Relaxed crystal structures

Cu2Ag7 (I4/mmm), relaxed in r2SCAN:
{"group": "I4/mmm", "cell": {"a": 2.896, "c": 34.328}, "sites": [["Cu", "4e", 0, 0, 0.2303], ["Ag", "2a", 0, 0, 0], ["Ag", "4e", 0, 0, 0.1196], ["Ag", "4e", 0, 0, 0.3203], ["Ag", "4e", 0, 0, 0.4402]]}
